Relaxed surfaces of Ni4Ta2O9 (P-3c1)

Miller indices refer to the conventional cell with roughly a = 5.2 Å, c = 14.2 Å. A slab's termination, or an adsorbate's site, needn't be the most stable one. Unless it was free, the lattice is the bulk crystal's, which may come from another functional.

A (0001) slab (8 Ni, 18 O and 4 Ta atoms), relaxed in r2SCAN+U:
30
Lattice="5.1046 0 0 -2.5523 4.4208 0 0 0 28.6534" pbc="T T F"
Ni 0 2.947 7.983
O 1.685 0.089 8.473
O 4.185 1.415 8.473
O 1.787 2.917 8.473
Ta 0 0 9.327
Ni 2.552 1.474 9.79
O 3.609 0.006 10.803
O 0.753 1.293 10.803
O 3.295 3.122 10.803
Ni 0 2.947 11.709
Ta 0 0 12.307
O -0.767 1.528 13.145
O 1.613 2.993 13.145
O -0.846 4.321 13.145
Ni 2.552 1.474 14.16
Ni 0 2.947 14.494
O 3.398 0.1 15.508
O 0.94 1.428 15.508
O 3.319 2.893 15.508
Ta 0 0 16.347
Ni 2.552 1.474 16.946
O -0.743 1.298 17.851
O 1.799 3.128 17.851
O -1.056 4.415 17.851
Ni 0 2.947 18.864
Ta 0 0 19.327
O 0.766 1.504 20.181
O -1.633 3.006 20.181
O 0.867 4.332 20.181
Ni 2.552 1.474 20.671

A (10-10) slab (24 Ni, 54 O and 12 Ta atoms), relaxed in r2SCAN+U:
90
Lattice="5.1046 0 0 0 14.0934 0 0 0 26.7985" pbc="T T F"
O 3.534 5.885 7.476
O 1.571 12.932 7.476
O 3.771 1.355 7.566
O 1.333 8.401 7.566
Ni 0.152 2.702 7.749
O 1.871 3.527 7.72
Ni 5.094 6.945 7.698
Ni 4.952 9.748 7.749
O 3.233 10.574 7.72
Ni 0.011 13.992 7.698
Ta 2.639 5.058 8.84
Ta 2.465 12.104 8.84
O 0.959 1.198 8.861
O 4.146 8.245 8.861
Ta 2.684 2.058 8.989
O 4.125 3.561 9.034
Ta 2.421 9.104 8.989
O 0.979 10.608 9.034
O 0.924 5.905 9.061
O 4.181 12.952 9.061
O 1.893 3.51 10.263
O 3.212 10.557 10.263
O 3.518 5.854 10.384
O 1.586 12.901 10.384
Ni 0.032 0.147 10.475
O 3.381 1.18 10.519
Ni 0.086 4.454 10.482
Ni 5.073 7.194 10.475
O 1.724 8.227 10.519
Ni 5.018 11.501 10.482
Ni 2.583 2.636 11.928
O 0.786 5.859 11.875
Ni 2.556 6.861 11.91
Ni 2.521 9.683 11.928
O 4.319 12.906 11.875
Ni 2.549 13.908 11.91
O 0.966 1.178 11.96
O 4.138 8.225 11.96
O 4.402 3.524 12.115
O 0.703 10.57 12.115
O 3.417 1.181 13.303
O 1.687 8.228 13.303
Ta 0.017 2.02 13.38
O 1.512 3.523 13.399
Ta 0.017 5.027 13.418
Ta 5.088 9.066 13.38
O 3.592 10.57 13.399
Ta 5.088 12.074 13.418
O 3.417 5.866 13.495
O 1.688 12.912 13.495
O 4.402 3.523 14.684
O 0.703 10.57 14.684
O 0.966 5.869 14.838
O 4.138 12.916 14.838
Ni 2.556 0.185 14.889
O 0.786 1.187 14.924
Ni 2.583 4.411 14.871
Ni 2.548 7.232 14.889
O 4.319 8.234 14.924
Ni 2.521 11.457 14.871
Ni 0.086 2.593 16.317
O 3.381 5.867 16.28
Ni 0.032 6.899 16.324
Ni 5.018 9.639 16.317
O 1.724 12.913 16.28
Ni 5.073 13.946 16.324
O 3.518 1.192 16.415
O 1.586 8.239 16.415
O 1.892 3.536 16.535
O 3.212 10.583 16.535
O 0.924 1.141 17.738
O 4.181 8.188 17.738
O 4.125 3.485 17.765
Ta 2.683 4.989 17.81
O 0.979 10.532 17.765
Ta 2.421 12.036 17.81
O 0.959 5.849 17.937
O 4.146 12.895 17.937
Ta 2.639 1.989 17.959
Ta 2.465 9.035 17.959
Ni 0.152 4.345 19.049
Ni 4.953 11.392 19.049
Ni 5.094 0.102 19.101
O 1.871 3.52 19.078
Ni 0.011 7.148 19.101
O 3.234 10.566 19.078
O 3.771 5.692 19.233
O 1.333 12.739 19.233
O 3.534 1.161 19.323
O 1.571 8.208 19.323

A (10-12) slab (24 Ni, 54 O and 12 Ta atoms), relaxed in r2SCAN+U:
90
Lattice="5.1046 0 0 0 16.6372 0 0 0 27.2976" pbc="T T F"
O 4.103 7.788 7.561
O 3.554 16.106 7.561
Ni 0.013 0.309 8.309
Ni 2.539 8.628 8.309
O 1.67 6.824 8.601
O 0.882 15.143 8.601
O 1.692 1.199 8.845
O 0.86 9.518 8.845
Ta 0.024 7.652 9.062
Ta 2.528 15.971 9.062
Ni 2.586 5.4 9.533
Ni 5.071 13.719 9.533
O 4.032 0.648 9.907
O 3.274 3.54 9.858
O 3.625 8.967 9.907
O 4.383 11.859 9.858
O 4.349 6.097 9.989
O 3.308 14.415 9.989
Ta 2.527 1.936 10.569
Ni 5.001 4.268 10.615
Ta 0.026 10.254 10.569
Ni 2.656 12.586 10.615
O 0.727 8.269 11.032
O 1.825 16.588 11.032
O 0.825 2.592 11.186
O 1.568 5.339 11.228
O 1.727 10.91 11.186
O 0.984 13.657 11.228
Ni 0.004 0.651 11.608
Ni 2.548 8.969 11.608
Ni 5.077 6.677 11.935
Ni 2.58 14.995 11.935
O 3.464 1.892 12.284
O 4.193 10.211 12.284
O 4.247 4.696 12.413
O 3.41 13.015 12.413
O 3.246 7.286 12.548
O 4.411 15.605 12.548
Ta 2.513 5.309 12.909
Ta 0.039 13.628 12.909
Ni 5.072 2.962 13.153
Ni 2.585 11.28 13.153
O 0.79 1.11 13.576
O 1.041 6.605 13.649
O 1.763 9.429 13.576
O 1.511 14.923 13.649
O 1.762 3.78 13.721
O 0.79 12.099 13.721
Ni 2.585 1.929 14.145
Ni 5.072 10.248 14.145
Ta 2.513 7.9 14.389
Ta 0.039 16.219 14.389
O 3.246 5.923 14.749
O 4.411 14.242 14.749
O 3.41 0.195 14.885
O 4.247 8.513 14.885
O 4.193 2.999 15.014
O 3.464 11.318 15.014
Ni 5.077 6.533 15.363
Ni 2.58 14.852 15.363
Ni 2.548 4.24 15.69
Ni 0.004 12.559 15.69
O 1.727 2.299 16.111
O 1.568 7.871 16.069
O 0.825 10.618 16.111
O 0.984 16.189 16.069
O 0.728 4.941 16.265
O 1.825 13.259 16.265
Ni 2.656 0.623 16.683
Ta 0.026 2.955 16.729
Ni 5.001 8.942 16.683
Ta 2.527 11.274 16.729
O 4.349 7.113 17.308
O 3.308 15.431 17.308
O 4.383 1.351 17.44
O 3.625 4.243 17.39
O 3.274 9.669 17.44
O 4.032 12.561 17.39
Ni 2.586 7.809 17.764
Ni 5.071 16.128 17.764
Ta 0.025 5.557 18.236
Ta 2.528 13.876 18.236
O 0.86 3.692 18.452
O 1.692 12.011 18.452
O 1.67 6.386 18.696
O 0.882 14.704 18.696
Ni 2.54 4.581 18.989
Ni 0.013 12.9 18.989
O 4.104 5.422 19.736
O 3.553 13.74 19.736

A (10-11) slab (24 Ni, 54 O and 12 Ta atoms), relaxed in r2SCAN+U:
90
Lattice="5.1046 0 0 2.5523 14.7705 0 0 0 29.5718" pbc="T T F"
O 3.581 0.273 7.574
Ni 5.139 1.287 8.09
O 1.72 2.275 8.378
O 3.489 4.634 8.787
O 3.459 14.374 8.808
Ta 2.546 0.538 9.053
Ni 5.051 5.589 9.278
O 4.066 1.95 9.587
O 1.313 7.054 9.575
Ta 2.597 3.423 9.841
Ni 4.953 8.303 10.144
Ni 2.517 13.289 10.071
O 0.898 4.242 10.312
O 3.247 9.128 10.366
O 5.862 14.054 10.37
O 1.836 1.618 10.816
O 4.127 6.56 10.759
O 6.894 11.585 10.844
Ta 2.403 7.344 11.113
Ni 5.145 2.446 11.213
Ni 5.19 12.489 11.417
O 3.492 3.812 11.548
O 6.108 8.826 11.595
O 3.519 13.643 11.744
Ta 2.552 10.246 11.939
Ni 5.061 5.071 12.004
Ni 2.581 0.358 12.113
O 1.717 6.086 12.351
O 4.257 10.985 12.356
O 4.407 1.094 12.564
O 3.227 8.381 12.791
O 0.769 3.413 13.002
O 5.965 13.324 13.061
Ni 2.555 4.337 13.291
Ni 5.056 9.21 13.265
Ta 2.589 14.08 13.369
O 6.718 10.586 13.601
O 4.138 5.629 13.734
O 1.51 0.72 13.796
Ni 2.527 7.027 14.107
Ta 5.116 2.174 14.224
Ni 5.132 11.845 14.193
O 5.809 7.82 14.546
O 3.351 12.788 14.55
O 3.405 2.921 14.551
O 4.401 0.335 15.026
O 1.701 5.234 15.021
O 4.307 10.138 15.022
Ta 5.094 5.98 15.348
Ni 2.526 11.081 15.379
Ni 2.578 1.128 15.465
O 0.967 2.526 15.838
O 3.596 7.435 15.777
O 6.045 12.34 15.971
Ta 5.068 8.846 16.203
Ni 2.551 3.818 16.282
Ni 2.601 13.715 16.306
O 1.693 9.602 16.511
O 4.337 4.742 16.57
O 4.43 14.544 16.781
O 5.803 7.061 17.008
O 3.388 2.069 17.221
O 3.4 11.94 17.216
Ni 2.524 7.797 17.459
Ni 5.149 3.083 17.568
Ta 5.106 12.679 17.633
O 4.139 9.282 17.827
O 1.613 4.343 18.024
O 6.654 14.1 17.977
Ni 2.467 10.437 18.155
Ni 5.065 5.709 18.359
Ta 2.703 0.81 18.459
O 5.868 11.34 18.727
O 0.978 1.595 18.814
O 3.269 6.537 18.756
O 1.795 8.872 19.202
O 4.411 13.798 19.206
O 4.207 3.913 19.26
Ni 2.704 14.622 19.428
Ni 5.141 9.637 19.501
Ta 2.508 4.731 19.732
O 3.792 1.101 19.998
O 6.144 6.204 19.985
Ni 5.159 2.566 20.294
Ta 2.559 7.617 20.518
O 1.616 3.521 20.786
O 4.199 8.551 20.764
O 3.386 5.88 21.194
Ni 5.071 6.868 21.482
O 1.524 7.882 21.998
